Relaxed structures: Cu2RhI6

In Cu2RhI6, a fraction x of the Cu atoms was replaced by Ag. Every composition used one cell of 9 atoms with 2 of these sites, and the atoms and the lattice relaxed.

Cu2RhI6 (R-3), relaxed in r2SCAN+D3(BJ) (our DFT code):
{"group": "R-3", "cell": {"a": 6.871, "c": 19.415}, "sites": [["Cu", "6c", 0, 0, 0.3333], ["I", "18f", 0.0027, 0.3206, 0.0788], ["Rh", "3a", 0, 0, 0]]}

Cu2RhI6 (R-3), relaxed in LDA (SIESTA):
{"group": "R-3", "cell": {"a": 6.792, "c": 18.323}, "sites": [["Cu", "6c", 0, 0, 0.3321], ["I", "18f", 0.0045, 0.3247, 0.0822], ["Rh", "3a", 0, 0, 0]]}

CuAgRhI6 (R3), relaxed in rVV10 (our DFT code):
{"group": "R3", "cell": {"a": 7.176, "c": 18.916}, "sites": [["Ag", "3a", 0, 0, 0.6694], ["Cu", "3a", 0, 0, 0.3316], ["I", "9b", 0.0094, 0.6429, 0.7496], ["I", "9b", 0.0108, 0.3154, 0.9167], ["Rh", "3a", 0, 0, 0.0002]]}

CuAgRhI6 (R3), relaxed in LDA (SIESTA):
{"group": "R3", "cell": {"a": 6.942, "c": 18.263}, "sites": [["Ag", "3a", 0, 0, 0.3305], ["Cu", "3a", 0, 0, 0.6692], ["I", "9b", 0.025, 0.3488, 0.7504], ["I", "9b", 0.0301, 0.6898, 0.5832], ["Rh", "3a", 0, 0, 0.9996]]}

Ag2RhI6 (R-3), relaxed in rVV10 (our DFT code):
{"group": "R-3", "cell": {"a": 7.35, "c": 18.663}, "sites": [["Ag", "6c", 0, 0, 0.3281], ["I", "18f", 0.0108, 0.3079, 0.0851], ["Rh", "3a", 0, 0, 0]]}

Ag2RhI6 (R-3), relaxed in LDA (SIESTA):
{"group": "R-3", "cell": {"a": 7.106, "c": 18.058}, "sites": [["Ag", "6c", 0, 0, 0.3282], ["I", "18f", 0.0109, 0.6999, 0.0854], ["Rh", "3a", 0, 0, 0]]}
